Relaxed surfaces of ONaK (P4/nmm)

Miller indices refer to the conventional cell with roughly a = 3.9 Å, c = 6.1 Å. A slab's termination, or an adsorbate's site, needn't be the most stable one. Unless it was free, the lattice is the bulk crystal's, which may come from another functional.

A (100) slab (12 K, 12 Na and 12 O atoms), relaxed in r2SCAN+rVV10 with the first 12 atoms held:
36
Lattice="3.8596 0 0 0 6.0818 0 0 0 36.7879" pbc="T T F"
Na 0.965 0 15.499
O 2.895 1.275 15.499
K 2.895 3.867 15.499
Na 2.895 0 17.429
K 0.965 2.215 17.429
O 0.965 4.807 17.429
Na 0.965 0 19.359
O 2.895 1.275 19.359
K 2.895 3.867 19.359
Na 2.895 0 21.289
K 0.965 2.215 21.289
O 0.965 4.807 21.289
Na 0.965 0.934 7.002
O 2.895 1.568 7.711
K 2.895 4.093 7.724
Na 2.895 0.117 9.47
O 0.965 4.879 9.499
K 0.965 2.265 9.642
Na 0.965 0.031 11.498
K 2.895 3.926 11.544
O 2.895 1.301 11.551
Na 2.895 0.024 13.51
K 0.965 2.227 13.509
O 0.965 4.838 13.495
O 2.895 1.244 23.293
K 2.895 3.854 23.279
Na 0.965 6.058 23.278
K 0.965 2.156 25.244
O 0.965 4.781 25.237
Na 2.895 6.051 25.29
K 2.895 3.817 27.146
O 2.895 1.202 27.289
Na 0.965 5.965 27.318
K 0.965 1.989 29.064
O 0.965 4.513 29.077
Na 2.895 5.147 29.786
